Relaxed structures: Ge/Si0.71875Ge0.28125 on Si0.75Ge0.25(001)

Each layer is strained to the substrate's lattice, and an alloy is one quasirandom cell.

A superlattice of the two layers (Ge59Si37), relaxed in r2SCAN:
96
Lattice="7.7584 0 0 0 7.7584 0 0 0 33.775" pbc="T T T"
Ge 0.001 0.005 0.685
Ge 3.877 0.008 0.687
Ge 0.003 3.874 0.695
Ge 3.876 3.871 0.686
Ge 1.939 0.008 2.141
Ge 5.819 0.001 2.137
Ge 1.941 3.871 2.146
Ge 5.817 3.878 2.139
Ge 1.939 1.939 3.596
Ge 5.819 1.939 3.586
Ge 1.94 5.82 3.581
Ge 5.818 5.819 3.583
Ge 3.881 1.939 5.036
Ge 7.756 1.939 5.037
Ge 0 5.819 5.031
Ge 3.879 5.819 5.031
Ge -0.001 3.88 6.482
Ge 3.879 3.88 6.481
Ge 3.88 7.757 6.481
Ge 7.758 7.757 6.482
Ge 1.94 0 7.928
Ge 1.94 3.879 7.929
Ge 5.818 3.88 7.93
Ge 5.818 7.758 7.929
Ge 1.94 1.939 9.377
Ge 5.818 1.939 9.377
Ge 1.94 5.819 9.377
Ge 5.818 5.819 9.377
Ge 0 1.938 10.823
Ge 3.879 1.94 10.827
Ge -0.001 5.821 10.821
Ge 3.879 5.818 10.826
Ge 3.88 3.88 12.276
Ge 7.757 3.88 12.264
Ge -0.001 7.757 12.273
Ge 3.879 7.757 12.275
Ge 5.819 -0.001 13.723
Ge 1.933 3.882 13.715
Ge 5.825 3.879 13.719
Ge 1.939 7.755 13.721
Ge 1.933 1.942 15.157
Ge 5.824 1.941 15.167
Ge 1.934 5.816 15.171
Ge 5.824 5.817 15.169
Ge 0.005 1.936 16.623
Ge 3.874 1.963 16.598
Ge 3.881 5.795 16.61
Ge 7.757 5.822 16.634
Si 0.005 0.006 18.03
Ge 3.874 0.005 18.032
Si 0 3.873 18.015
Si 3.879 3.873 18.016
Si 1.913 0.002 19.409
Si 5.845 0.027 19.384
Si 1.938 3.877 19.357
Si 5.821 3.853 19.354
Si 5.824 1.947 20.743
Si 1.935 1.959 20.732
Si 1.933 5.799 20.728
Ge 5.825 5.813 20.739
Si 0.007 1.97 22.09
Si 3.873 1.966 22.081
Si 0.031 5.789 22.108
Si 3.849 5.793 22.09
Ge 0.042 0.004 23.465
Si 3.891 3.882 23.455
Si 7.748 3.877 23.465
Ge 3.838 7.756 23.454
Si 5.818 3.886 24.806
Ge 1.941 3.881 24.857
Si 1.946 7.757 24.907
Ge 5.815 7.753 24.856
Si 1.962 1.929 26.24
Ge 5.796 1.981 26.238
Si 1.938 5.83 26.264
Ge 5.822 5.778 26.263
Ge 0.032 1.946 27.641
Si 3.85 1.97 27.619
Si 0.026 5.812 27.646
Si 3.854 5.789 27.625
Ge 3.873 0.003 28.986
Si 0.018 3.901 29.018
Si 3.86 3.877 28.996
Si 0.007 7.736 29.009
Si 5.815 3.86 30.326
Si 5.839 0.019 30.352
Si 1.942 3.883 30.377
Si 1.919 7.754 30.381
Si 1.935 1.94 31.72
Si 5.823 1.945 31.705
Si 1.941 5.818 31.731
Ge 5.817 5.814 31.718
Si 3.881 1.938 33.054
Si 7.756 1.945 33.063
Si 0.022 5.814 33.088
Si 3.857 5.82 33.089
